Relaxed structures: Ni(001) on TaN(11−20) (ε-TaN structure)

The metal film is strained to fit the substrate, and the learned potential PET-MAD placed it. DFT then relaxed the substrate's upper half and the film's two nearest planes, with the rest of the film rigid.

The substrate's slab alone (36 N and 36 Ta atoms), relaxed in r2SCAN+rVV10:
72
Lattice="0 8.7128 0 -8.9876 0 0 0 0 27.1373" pbc="T T F"
N -7.264 0 5.5
N -1.728 0 5.5
N -7.264 2.904 5.5
N -1.728 2.905 5.5
N -7.264 5.808 5.5
N -1.728 5.809 5.5
Ta -6.167 1.452 6.363
Ta -2.825 1.452 6.363
Ta -6.167 4.356 6.363
Ta -2.825 4.356 6.363
Ta -6.167 7.26 6.363
Ta -2.825 7.261 6.363
N -4.496 0 6.464
Ta -0.002 0 6.491
N -4.496 2.904 6.464
Ta -0.002 2.905 6.491
N -4.496 5.808 6.464
Ta -0.002 5.809 6.491
Ta -4.494 0 8.682
Ta -4.494 2.904 8.682
Ta -4.494 5.808 8.682
Ta -7.449 1.452 8.846
Ta -1.54 1.452 8.845
Ta -7.449 4.356 8.846
Ta -1.54 4.356 8.845
Ta -7.449 7.26 8.846
Ta -1.54 7.26 8.845
N -0.001 0 9.249
N -0.001 2.904 9.249
N -0.001 5.808 9.249
N -6.259 0 9.819
N -2.729 0 9.819
N -6.259 2.904 9.819
N -2.729 2.904 9.819
N -6.259 5.809 9.819
N -2.729 5.809 9.819
Ta -0.001 0 11.334
Ta -0.001 2.904 11.334
Ta -0.001 5.808 11.334
Ta -5.989 1.452 11.402
Ta -2.999 1.452 11.402
Ta -5.989 4.356 11.402
Ta -2.999 4.356 11.402
Ta -5.989 7.261 11.402
Ta -2.999 7.261 11.402
N -4.494 0 12.217
N -4.494 2.904 12.217
N -4.494 5.809 12.217
N -7.25 0 12.343
N -1.74 0 12.343
N -7.25 2.904 12.343
N -1.74 2.904 12.343
N -7.25 5.808 12.343
N -1.74 5.808 12.343
Ta -7.453 1.452 13.95
Ta -7.453 4.356 13.95
Ta -7.453 7.26 13.95
Ta -4.495 1.451 14.003
Ta -1.536 1.452 13.95
Ta -4.495 4.356 14.003
Ta -1.536 4.356 13.95
Ta -4.495 7.26 14.003
Ta -1.536 7.261 13.95
N -0.001 0 14.48
N -0.001 2.904 14.48
N -0.001 5.808 14.48
N -5.987 -0.001 14.605
N -3.003 -0.001 14.606
N -5.987 2.904 14.605
N -3.003 2.904 14.606
N -5.987 5.808 14.605
N -3.003 5.808 14.606

The strained film alone (52 Ni atoms), relaxed in r2SCAN+rVV10:
52
Lattice="0 8.7128 0 -8.9876 0 0 0 0 27.1373" pbc="T T F"
Ni -1.387 0.524 16.883
Ni -6.918 1.194 16.883
Ni -3.461 1.865 16.883
Ni -0.004 2.535 16.883
Ni -5.535 3.205 16.883
Ni -2.078 3.875 16.883
Ni -7.609 4.545 16.883
Ni -4.152 5.216 16.883
Ni -0.695 5.886 16.883
Ni -6.226 6.556 16.883
Ni -2.769 7.226 16.883
Ni -8.3 7.896 16.883
Ni -4.844 8.567 16.883
Ni -3.115 0.189 18.553
Ni -8.646 0.859 18.553
Ni -5.189 1.529 18.553
Ni -1.733 2.2 18.553
Ni -7.263 2.87 18.553
Ni -3.807 3.54 18.553
Ni -0.35 4.21 18.553
Ni -5.881 4.88 18.553
Ni -2.424 5.551 18.553
Ni -7.955 6.221 18.553
Ni -4.498 6.891 18.553
Ni -1.041 7.561 18.553
Ni -6.572 8.232 18.553
Ni -1.388 0.523 20.317
Ni -6.919 1.193 20.317
Ni -3.462 1.864 20.317
Ni -0.005 2.534 20.317
Ni -5.536 3.204 20.317
Ni -2.079 3.874 20.317
Ni -7.61 4.544 20.317
Ni -4.153 5.215 20.317
Ni -0.696 5.885 20.317
Ni -6.227 6.555 20.317
Ni -2.771 7.225 20.317
Ni -8.301 7.895 20.317
Ni -4.845 8.566 20.317
Ni -3.116 0.188 22.051
Ni -8.647 0.858 22.051
Ni -5.19 1.528 22.051
Ni -1.733 2.199 22.051
Ni -7.264 2.869 22.051
Ni -3.807 3.539 22.051
Ni -0.351 4.209 22.051
Ni -5.881 4.88 22.051
Ni -2.425 5.55 22.051
Ni -7.956 6.22 22.051
Ni -4.499 6.89 22.051
Ni -1.042 7.56 22.051
Ni -6.573 8.231 22.051
